Relaxed structures: R-3m Ti8C5(0001) on Pnma BaCO3(100)

3 cells of Ti8C5(0001) on 2 of BaCO3(100), with [01-10] along [011]; the film is strained by +0.5% and −2.8% in the plane and +0.6% along its normal. The learned potential PET-MAD placed the film on the substrate, for up to three pairs of terminations. DFT then relaxed up to 6 Å on each side of the interface, with the rest of the substrate held and the rest of the film rigid, and the same atoms of each slab alone.

The interface (24 Ba, 69 C, 72 O and 72 Ti atoms), relaxed in r2SCAN+rVV10:
237
Lattice="5.3228 8.9186 0 -5.3228 8.9186 0 0 0 46.08" pbc="T T F"
O 0.221 1.583 6.783
C 1.335 2.238 6.765
O 1.337 3.523 6.779
O -2.877 10.498 6.808
O 0.221 10.501 6.783
O 2.446 10.498 6.808
C 1.334 11.156 6.765
O 1.337 12.441 6.779
Ba -1.329 3.58 7.631
Ba -1.329 12.498 7.631
Ba -3.996 8.274 7.731
Ba 1.326 8.274 7.731
O -2.451 6.088 8.6
O -0.217 6.087 8.61
O 2.872 6.088 8.6
C -1.334 6.724 8.628
C 3.989 6.724 8.628
O -1.333 8.019 8.618
O 3.99 8.019 8.618
O -0.217 15.006 8.61
O 0.215 2.82 9.82
C -3.991 11.1 9.817
C 1.332 11.1 9.817
O -2.874 11.738 9.824
O 0.215 11.739 9.82
O 2.448 11.738 9.824
O -3.991 9.806 9.862
O 1.331 9.806 9.862
Ba 1.333 5.201 10.742
Ba 1.332 14.119 10.742
Ba -1.332 9.661 10.845
Ba 3.991 9.661 10.845
O -1.331 5.343 11.795
C -1.331 6.636 11.844
O -2.452 7.284 11.845
O -0.21 7.284 11.845
O 2.871 7.284 11.845
O -1.331 14.261 11.795
C -1.331 15.555 11.844
O -0.21 16.203 11.845
O 0.21 1.635 12.901
C 1.331 2.283 12.902
O -2.871 10.553 12.901
O 0.21 10.553 12.901
O 2.452 10.553 12.901
C 1.331 11.201 12.902
O 1.331 3.576 12.951
O 1.331 12.495 12.951
Ba -3.992 8.171 13.915
Ba 1.331 8.171 13.915
Ba -1.331 3.711 13.967
Ba -1.331 12.63 13.967
O -1.331 8.036 14.931
O 3.992 8.036 14.931
O -2.452 6.094 14.981
O -0.21 6.094 14.981
O 2.871 6.094 14.981
C -1.331 6.742 14.98
C 3.992 6.742 14.98
O -0.21 15.012 14.981
O 0.21 2.825 16.037
C -3.992 11.095 16.038
C 1.331 11.095 16.038
O -2.871 11.743 16.037
O 0.21 11.743 16.037
O 2.452 11.743 16.037
O -3.992 9.802 16.087
O 1.331 9.802 16.087
Ba 1.331 5.207 17.051
Ba -1.331 9.667 17.102
Ba 3.992 9.667 17.102
Ba 1.331 14.126 17.051
O -1.331 5.343 18.067
C -1.331 6.636 18.116
O -2.452 7.284 18.116
O -0.21 7.284 18.116
O 2.871 7.284 18.116
O -1.331 14.261 18.067
C -1.331 15.555 18.116
O -0.21 16.203 18.116
O 0.21 1.635 19.173
C 1.331 2.283 19.174
O 1.333 3.57 19.233
O -2.871 10.553 19.173
O 0.21 10.553 19.173
O 2.452 10.553 19.173
C 1.331 11.201 19.174
O 1.33 12.487 19.224
Ba -3.964 8.156 20.178
Ba 1.324 8.176 20.193
Ba -1.315 12.614 20.223
Ba -1.334 3.736 20.263
O -2.416 6.093 21.142
O 4.022 8.022 21.132
O 2.903 6.092 21.204
O -1.316 8.041 21.224
C -1.298 15.657 21.226
O -0.186 6.114 21.336
C -1.313 6.746 21.254
O -0.189 15.006 21.289
O 0.281 2.899 22.342
O -3.983 9.845 22.348
O 0.152 11.671 22.317
C -3.951 11.134 22.356
C 1.278 11.057 22.381
O -2.811 11.74 22.421
O 2.384 11.729 22.373
O 1.303 9.768 22.492
Ba 1.572 5.241 23.349
Ba 4.03 9.718 23.285
Ba -1.398 9.63 23.484
Ba 1.204 14.049 23.513
O -1.761 6.708 23.729
O 3.796 6.953 23.878
C -0.919 6.695 24.602
C 4.096 7.221 25.063
C -0.017 6.725 25.503
O -0.111 15.502 25.58
C -0.145 0.825 25.791
O 2.471 5.083 25.809
O -2.796 5.19 25.834
O -2.751 8.211 25.838
C -0.066 12.426 25.756
Ti -1.041 13.991 26.846
Ti 1.678 6.594 26.937
Ti -3.623 6.695 26.918
Ti 4.351 8.227 26.896
Ti -3.721 9.577 26.884
Ti 1.596 12.698 26.89
Ti -0.937 2.179 27.009
Ti 1.703 3.744 26.995
Ti -1.138 5.179 26.952
Ti -1.109 8.19 26.968
Ti 1.617 9.695 27.016
Ti -0.916 11.15 27.022
C 0.763 5.195 28.117
C -1.894 6.677 28.146
C 3.441 6.651 28.149
C -4.562 8.172 28.139
C 0.772 8.163 28.089
C 3.405 9.664 28.148
C 0.742 14.103 28.119
C 0.751 2.198 28.182
C -1.893 3.716 28.184
C -1.9 9.632 28.223
C 0.77 11.133 28.204
C -1.897 12.6 28.161
Ti -0.142 0.709 29.336
Ti -0.121 6.684 29.265
Ti 2.508 8.183 29.307
Ti -2.83 11.149 29.33
Ti 2.506 11.115 29.34
Ti -0.129 12.641 29.332
Ti -0.072 15.579 29.305
Ti -0.066 3.72 29.354
Ti -2.841 5.214 29.358
Ti 2.52 5.156 29.356
Ti -2.842 8.12 29.364
Ti -0.069 9.621 29.376
C 1.658 3.697 30.635
C -3.683 6.665 30.635
C 1.665 9.629 30.635
Ti 0.809 2.235 31.94
Ti 0.802 5.145 31.94
Ti -1.938 6.666 31.93
Ti -4.521 8.118 31.94
Ti 0.809 8.181 31.94
Ti 3.384 9.639 31.93
Ti 0.802 11.091 31.94
Ti -1.938 12.612 31.93
Ti 0.809 14.127 31.94
Ti -1.877 3.69 31.959
Ti 3.446 6.663 31.959
Ti -1.877 9.636 31.959
C -0.112 0.718 33.126
C -0.112 3.691 33.125
C -2.774 5.176 33.124
C 2.549 5.176 33.126
C -0.112 6.664 33.126
C -2.774 8.149 33.126
C 2.549 8.149 33.124
C -0.112 9.636 33.125
C -2.774 11.122 33.124
C 2.549 11.122 33.126
C -0.112 12.61 33.126
C -0.112 15.582 33.125
Ti -1.03 2.24 34.309
Ti 1.651 3.689 34.29
Ti -1.035 5.147 34.309
Ti -3.672 6.662 34.29
Ti 1.714 6.659 34.317
Ti 4.288 8.12 34.309
Ti -1.03 8.185 34.309
Ti -3.609 9.632 34.317
Ti 1.651 9.635 34.29
Ti -1.035 11.093 34.309
Ti 1.714 12.604 34.317
Ti -1.029 14.131 34.309
C -1.872 3.691 35.601
C 3.451 6.664 35.601
C -1.872 9.637 35.601
Ti -0.152 3.694 36.878
Ti -2.71 5.142 36.891
Ti 2.613 5.22 36.892
Ti 2.612 8.115 36.891
Ti -2.71 8.193 36.892
Ti -0.152 9.64 36.878
Ti -2.71 11.088 36.891
Ti 2.613 11.165 36.892
Ti -0.152 15.586 36.878
Ti -0.079 0.721 36.95
Ti -0.079 6.667 36.95
Ti -0.079 12.612 36.95
C -0.97 2.203 38.114
C 1.679 3.693 38.063
C -0.971 5.182 38.115
C -3.643 6.665 38.063
C 1.689 6.665 38.106
C -0.97 8.149 38.114
C 4.352 8.154 38.115
C -3.634 9.638 38.106
C 1.679 9.638 38.063
C -0.971 11.127 38.115
C 1.689 12.611 38.106
C -0.97 14.095 38.114
Ti 0.81 2.227 39.221
Ti 0.81 5.157 39.222
Ti -1.896 6.665 39.222
Ti -4.512 8.13 39.222
Ti 0.81 8.173 39.221
Ti 3.427 9.638 39.222
Ti 0.81 11.103 39.222
Ti -1.896 12.611 39.222
Ti 0.81 14.119 39.221
Ti -1.866 3.692 39.267
Ti 3.456 6.665 39.267
Ti -1.866 9.638 39.267

The strained slab of R-3m Ti8C5(0001) alone (45 C and 72 Ti atoms), relaxed in r2SCAN+rVV10:
117
Lattice="5.3228 8.9186 0 -5.3228 8.9186 0 0 0 26.88" pbc="T T F"
C 0.157 0.655 6.758
C 0.157 6.601 6.758
C 0.157 12.546 6.758
Ti -0.715 2.091 7.867
Ti 1.892 3.628 7.878
Ti -0.714 5.164 7.867
Ti -3.431 6.601 7.878
Ti 1.831 6.601 7.873
Ti -0.715 8.037 7.867
Ti 4.608 8.137 7.868
Ti -3.492 9.574 7.873
Ti 1.892 9.574 7.878
Ti -0.715 11.11 7.867
Ti 1.831 12.546 7.873
Ti -0.715 13.983 7.867
C 1.018 2.146 9.048
C -1.644 3.628 9.016
C 1.018 5.11 9.048
C -1.653 6.601 9.033
C 3.679 6.601 9.016
C -4.305 8.082 9.048
C 1.018 8.092 9.048
C -1.644 9.574 9.016
C 3.669 9.574 9.033
C 1.018 11.055 9.048
C -1.654 12.547 9.033
C 1.018 14.038 9.048
Ti 0.118 0.655 10.239
Ti 0.172 3.627 10.242
Ti -2.554 5.136 10.224
Ti 2.768 5.093 10.225
Ti 0.118 6.601 10.239
Ti -2.555 8.066 10.225
Ti 2.769 8.109 10.224
Ti 0.172 9.573 10.242
Ti 2.768 11.039 10.225
Ti -2.554 11.082 10.224
Ti 0.118 12.547 10.239
Ti 0.172 15.519 10.242
C 1.917 3.628 11.525
C -3.406 6.601 11.525
C 1.916 9.574 11.525
Ti 1.077 2.171 12.829
Ti -1.61 3.626 12.848
Ti 1.069 5.081 12.83
Ti -1.671 6.602 12.819
Ti 3.713 6.599 12.848
Ti -4.254 8.054 12.83
Ti 1.077 8.117 12.829
Ti -1.61 9.572 12.848
Ti 3.651 9.575 12.819
Ti 1.069 11.027 12.83
Ti -1.671 12.548 12.819
Ti 1.077 14.063 12.829
C 0.155 0.654 14.015
C 0.155 3.627 14.014
C -2.506 5.112 14.013
C 2.816 5.112 14.015
C 0.155 6.6 14.015
C -2.506 8.085 14.015
C 2.816 8.085 14.013
C 0.155 9.573 14.014
C -2.506 11.058 14.013
C 2.816 11.058 14.015
C 0.155 12.546 14.015
C 0.155 15.518 14.014
Ti -0.762 2.176 15.199
Ti 1.918 3.626 15.179
Ti -0.768 5.083 15.198
Ti -3.404 6.598 15.179
Ti 1.981 6.595 15.207
Ti -0.762 8.121 15.199
Ti 4.555 8.056 15.198
Ti -3.342 9.568 15.207
Ti 1.918 9.571 15.179
Ti -0.768 11.029 15.198
Ti 1.981 12.54 15.207
Ti -0.762 14.067 15.199
C -1.605 3.627 16.49
C 3.718 6.6 16.49
C -1.605 9.573 16.49
Ti 0.188 0.657 17.84
Ti 0.116 3.63 17.767
Ti -2.443 5.078 17.78
Ti 2.88 5.156 17.781
Ti 0.188 6.603 17.84
Ti -2.442 8.129 17.781
Ti 2.879 8.051 17.78
Ti 0.116 9.576 17.767
Ti -2.443 11.024 17.78
Ti 2.88 11.101 17.781
Ti 0.188 12.549 17.84
Ti 0.116 15.522 17.767
C -0.703 2.139 19.003
C 1.946 3.629 18.952
C -0.703 5.118 19.004
C -3.376 6.602 18.952
C 1.956 6.601 18.996
C -0.703 8.085 19.003
C 4.619 8.091 19.004
C -3.367 9.574 18.996
C 1.946 9.575 18.952
C -0.703 11.063 19.004
C 1.956 12.547 18.996
C -0.703 14.031 19.003
Ti 1.078 2.163 20.111
Ti 1.077 5.093 20.111
Ti -1.629 6.602 20.111
Ti -4.245 8.066 20.111
Ti 1.078 8.109 20.111
Ti 3.694 9.575 20.111
Ti 1.077 11.039 20.111
Ti -1.629 12.547 20.111
Ti 1.078 14.055 20.111
Ti -1.599 3.628 20.156
Ti 3.724 6.601 20.156
Ti -1.599 9.574 20.156

The interface (24 Ba, 69 C, 72 O and 72 Ti atoms), relaxed in r2SCAN+rVV10:
237
Lattice="5.3228 8.9186 0 -5.3228 8.9186 0 0 0 48" pbc="T T F"
O 0.221 1.583 7.377
C 1.335 2.238 7.359
O 1.337 3.523 7.373
O -2.877 10.498 7.403
O 0.221 10.501 7.377
O 2.446 10.498 7.403
C 1.334 11.156 7.359
O 1.337 12.441 7.373
Ba -1.329 3.58 8.225
Ba -1.329 12.498 8.225
Ba -3.996 8.274 8.325
Ba 1.326 8.274 8.325
O -2.451 6.088 9.194
O -0.217 6.087 9.204
O 2.872 6.088 9.194
C -1.334 6.724 9.222
C 3.989 6.724 9.222
O -1.333 8.019 9.213
O 3.99 8.019 9.213
O -0.217 15.006 9.204
O 0.215 2.82 10.414
C -3.991 11.1 10.411
C 1.332 11.1 10.411
O -2.874 11.738 10.418
O 0.215 11.739 10.414
O 2.448 11.738 10.418
O -3.991 9.806 10.456
O 1.331 9.806 10.456
Ba 1.333 5.201 11.336
Ba 1.332 14.119 11.336
Ba -1.332 9.661 11.439
Ba 3.991 9.661 11.439
O -1.331 5.343 12.389
C -1.331 6.636 12.438
O -2.452 7.284 12.439
O -0.21 7.284 12.439
O 2.871 7.284 12.439
O -1.331 14.261 12.389
C -1.331 15.555 12.438
O -0.21 16.203 12.439
O 0.21 1.635 13.495
C 1.331 2.283 13.496
O 1.331 3.576 13.545
O -2.871 10.553 13.495
O 0.21 10.553 13.495
O 2.452 10.553 13.495
C 1.331 11.201 13.496
O 1.331 12.495 13.545
Ba -3.992 8.171 14.51
Ba 1.331 8.171 14.51
Ba -1.331 3.711 14.561
Ba -1.331 12.63 14.561
O -1.331 8.036 15.525
O 3.992 8.036 15.525
O -2.452 6.094 15.575
O -0.21 6.094 15.575
O 2.871 6.094 15.575
C -1.331 6.742 15.574
C 3.992 6.742 15.574
O -0.21 15.012 15.575
O 0.21 2.825 16.631
C -3.992 11.095 16.632
C 1.331 11.095 16.632
O -2.871 11.743 16.631
O 0.21 11.743 16.631
O 2.452 11.743 16.631
O -3.992 9.802 16.681
O 1.331 9.802 16.681
Ba 1.331 5.207 17.645
Ba 1.331 14.126 17.645
Ba -1.331 9.667 17.697
Ba 3.992 9.667 17.697
O -1.331 5.343 18.661
C -1.331 6.636 18.71
O -2.452 7.284 18.71
O -0.21 7.284 18.71
O 2.871 7.284 18.71
O -1.331 14.261 18.661
C -1.331 15.555 18.71
O -0.21 16.203 18.71
O 0.21 1.635 19.767
C 1.331 2.283 19.768
O 1.331 3.57 19.816
O -2.871 10.553 19.767
O 0.21 10.553 19.767
O 2.452 10.553 19.767
C 1.331 11.201 19.768
O 1.332 12.489 19.816
Ba -1.326 3.718 20.84
Ba -3.982 8.165 20.792
Ba 1.341 8.166 20.773
Ba -1.33 12.645 20.843
O -1.323 8.028 21.791
O 4.009 8.018 21.788
O -0.209 6.098 21.877
C -1.324 6.744 21.903
C 4.008 6.734 21.911
O -0.203 15.001 21.934
O -2.439 6.101 21.979
O 2.884 6.104 21.957
O 0.228 2.867 22.908
O 1.385 9.836 22.886
O -3.939 9.873 22.891
C 1.383 11.126 22.883
C -3.965 11.165 22.904
O -2.862 11.829 22.938
O 0.268 11.774 22.864
O 2.496 11.77 22.934
Ba -1.271 9.736 23.874
Ba 4.051 9.658 23.909
Ba 1.275 5.297 23.997
Ba 1.335 14.122 24.028
O -0.569 7.119 25.067
O -0.298 16.168 25.179
O 2.691 7.247 25.406
O -2.847 7.301 25.473
O -1.429 14.149 25.611
C 3.925 6.676 25.71
C -1.578 7.529 25.844
O -1.745 4.478 26.067
Ti -0.158 4.41 27.244
Ti -2.623 5.919 27.227
Ti -2.609 8.881 27.248
Ti 2.618 8.916 27.209
Ti 2.666 11.962 27.193
Ti 0.006 16.34 27.215
Ti -0.003 1.525 27.314
Ti 2.721 5.998 27.3
Ti -0.07 7.494 27.253
Ti -0.018 10.398 27.3
Ti -2.736 11.896 27.251
Ti -0.095 13.392 27.268
C -0.916 2.975 28.447
C 1.742 4.469 28.365
C -0.901 5.95 28.418
C -3.557 7.447 28.4
C 1.753 7.454 28.392
C 4.412 8.923 28.355
C -3.572 10.408 28.386
C 1.747 10.422 28.357
C -0.923 11.908 28.372
C 1.74 13.374 28.373
C -0.907 8.932 28.48
C -0.885 14.877 28.486
Ti 0.866 5.949 29.522
Ti -4.462 8.925 29.54
Ti 0.867 11.898 29.538
Ti 0.922 2.995 29.62
Ti -1.854 4.494 29.63
Ti -1.831 7.406 29.638
Ti 3.51 7.497 29.611
Ti 0.929 8.936 29.62
Ti 3.482 10.377 29.585
Ti -1.838 10.457 29.606
Ti -1.846 13.36 29.616
Ti 0.933 14.87 29.607
C -2.686 5.964 30.907
C 2.64 8.935 30.898
C -2.681 11.906 30.903
Ti -0.892 2.992 32.221
Ti 1.787 4.447 32.202
Ti -0.953 5.968 32.192
Ti -3.536 7.42 32.202
Ti 1.795 7.482 32.202
Ti -0.892 8.938 32.221
Ti 4.37 8.94 32.192
Ti 1.787 10.392 32.202
Ti -3.528 10.455 32.202
Ti -0.953 11.913 32.192
Ti 1.795 13.428 32.202
Ti -0.891 14.883 32.221
C 0.873 2.992 33.387
C -1.788 4.478 33.386
C 0.873 5.965 33.388
C -1.789 7.45 33.388
C 3.534 7.451 33.386
C -4.45 8.938 33.388
C 0.873 8.938 33.387
C -1.788 10.424 33.386
C 3.534 10.423 33.388
C 0.873 11.911 33.388
C -1.789 13.396 33.388
C 0.873 14.884 33.387
Ti -0.044 1.541 34.571
Ti -0.05 4.449 34.571
Ti -2.687 5.964 34.552
Ti 2.699 5.96 34.579
Ti -0.044 7.487 34.571
Ti -2.623 8.933 34.579
Ti 2.636 8.937 34.552
Ti -0.05 10.394 34.571
Ti -2.687 11.91 34.552
Ti 2.699 11.906 34.579
Ti -0.044 13.432 34.571
Ti -0.05 16.34 34.571
C -0.888 2.993 35.868
C -0.888 8.938 35.868
C -0.889 14.884 35.868
Ti 0.857 2.994 37.144
Ti 0.858 8.94 37.144
Ti 0.857 14.886 37.144
Ti -1.734 4.457 37.165
Ti 0.914 5.968 37.15
Ti 3.588 7.43 37.165
Ti -1.733 7.479 37.165
Ti -4.409 8.941 37.15
Ti -1.734 10.403 37.165
Ti 3.59 10.452 37.165
Ti 0.914 11.914 37.15
Ti -1.733 13.425 37.165
C 0.017 1.514 38.339
C 0.016 4.472 38.337
C 0.017 7.46 38.339
C 0.016 10.418 38.337
C 0.017 13.405 38.339
C 0.016 16.364 38.337
C -2.644 5.965 38.39
C 2.691 5.966 38.355
C -2.631 8.939 38.355
C 2.679 8.938 38.39
C -2.644 11.911 38.39
C 2.691 11.912 38.355
Ti -0.867 2.994 39.482
Ti 1.742 4.541 39.529
Ti -0.783 5.966 39.533
Ti 1.742 7.39 39.533
Ti -3.581 7.514 39.529
Ti -0.867 8.939 39.482
Ti 4.539 8.939 39.533
Ti -3.581 10.363 39.533
Ti 1.742 10.487 39.529
Ti -0.783 11.912 39.533
Ti 1.742 13.335 39.533
Ti -0.867 14.885 39.482
C 0.88 5.962 40.676
C -4.443 8.935 40.676
C 0.88 11.908 40.676

The strained slab of R-3m Ti8C5(0001) alone (45 C and 72 Ti atoms), relaxed in r2SCAN+rVV10:
117
Lattice="5.3228 8.9186 0 -5.3228 8.9186 0 0 0 26.88" pbc="T T F"
Ti -2.631 5.958 6.731
Ti 2.691 8.931 6.731
Ti -2.631 11.903 6.731
Ti 0.013 1.523 6.771
Ti 0.013 4.447 6.771
Ti 2.723 5.958 6.769
Ti 0.013 7.469 6.771
Ti -2.6 8.931 6.769
Ti 0.013 10.393 6.771
Ti 2.722 11.904 6.769
Ti 0.013 13.414 6.771
Ti 0.013 16.338 6.771
C -0.854 2.985 7.921
C 1.794 4.479 7.855
C -0.858 5.958 7.861
C 1.794 7.437 7.855
C -3.529 7.452 7.855
C -0.854 8.93 7.921
C 4.464 8.931 7.861
C -3.528 10.41 7.855
C 1.794 10.425 7.855
C -0.858 11.904 7.861
C 1.794 13.383 7.855
C -0.854 14.876 7.921
Ti 0.903 5.958 9.044
Ti -4.42 8.931 9.044
Ti 0.903 11.904 9.044
Ti 0.969 2.985 9.101
Ti -1.782 4.505 9.09
Ti -1.783 7.411 9.091
Ti 3.541 7.478 9.09
Ti 0.969 8.931 9.101
Ti 3.54 10.384 9.091
Ti -1.782 10.451 9.09
Ti -1.783 13.357 9.091
Ti 0.969 14.876 9.101
C -2.626 5.958 10.384
C 2.697 8.931 10.384
C -2.626 11.904 10.384
Ti -0.832 2.984 11.7
Ti 1.847 4.439 11.681
Ti -0.893 5.96 11.67
Ti -3.476 7.412 11.681
Ti 1.855 7.474 11.68
Ti -0.832 8.93 11.7
Ti 4.429 8.932 11.67
Ti -3.468 10.447 11.68
Ti 1.847 10.384 11.681
Ti -0.893 11.905 11.67
Ti 1.855 13.42 11.68
Ti -0.832 14.875 11.7
C 0.933 2.984 12.865
C -1.728 4.47 12.864
C 0.933 5.957 12.866
C -1.729 7.442 12.866
C 3.594 7.443 12.864
C -4.39 8.93 12.866
C 0.933 8.93 12.865
C -1.728 10.415 12.864
C 3.594 10.415 12.866
C 0.933 11.903 12.866
C -1.729 13.388 12.866
C 0.933 14.876 12.865
Ti 0.016 1.533 14.05
Ti 0.01 4.441 14.049
Ti -2.627 5.956 14.03
Ti 0.016 7.479 14.05
Ti 2.696 8.929 14.03
Ti 0.01 10.386 14.049
Ti -2.627 11.902 14.03
Ti 0.016 13.425 14.05
Ti 0.01 16.332 14.049
Ti 2.759 5.952 14.058
Ti -2.564 8.925 14.058
Ti 2.759 11.898 14.058
C -0.829 2.985 15.347
C -0.829 8.931 15.347
C -0.829 14.876 15.347
Ti 0.917 2.986 16.623
Ti -1.674 4.449 16.643
Ti 0.974 5.96 16.629
Ti 3.648 7.422 16.643
Ti -1.673 7.471 16.644
Ti -4.349 8.933 16.629
Ti 0.917 8.932 16.623
Ti -1.674 10.395 16.643
Ti 3.65 10.444 16.644
Ti 0.974 11.906 16.629
Ti -1.673 13.417 16.644
Ti 0.917 14.878 16.623
C 0.077 1.506 17.817
C 0.076 4.464 17.816
C 2.751 5.958 17.834
C 0.077 7.452 17.817
C -2.571 8.931 17.834
C 0.076 10.41 17.816
C 2.751 11.904 17.834
C 0.077 13.398 17.817
C 0.076 16.356 17.816
C -2.584 5.957 17.868
C 2.739 8.93 17.868
C -2.584 11.903 17.868
Ti -0.807 2.986 18.961
Ti 1.802 4.533 19.007
Ti -0.723 5.958 19.012
Ti 1.802 7.382 19.011
Ti -3.521 7.506 19.007
Ti -0.807 8.931 18.961
Ti 4.599 8.931 19.012
Ti -3.521 10.354 19.011
Ti 1.802 10.479 19.007
Ti -0.723 11.904 19.012
Ti 1.802 13.327 19.011
Ti -0.807 14.877 18.961
C 0.94 5.954 20.154
C -4.383 8.927 20.154
C 0.94 11.9 20.154
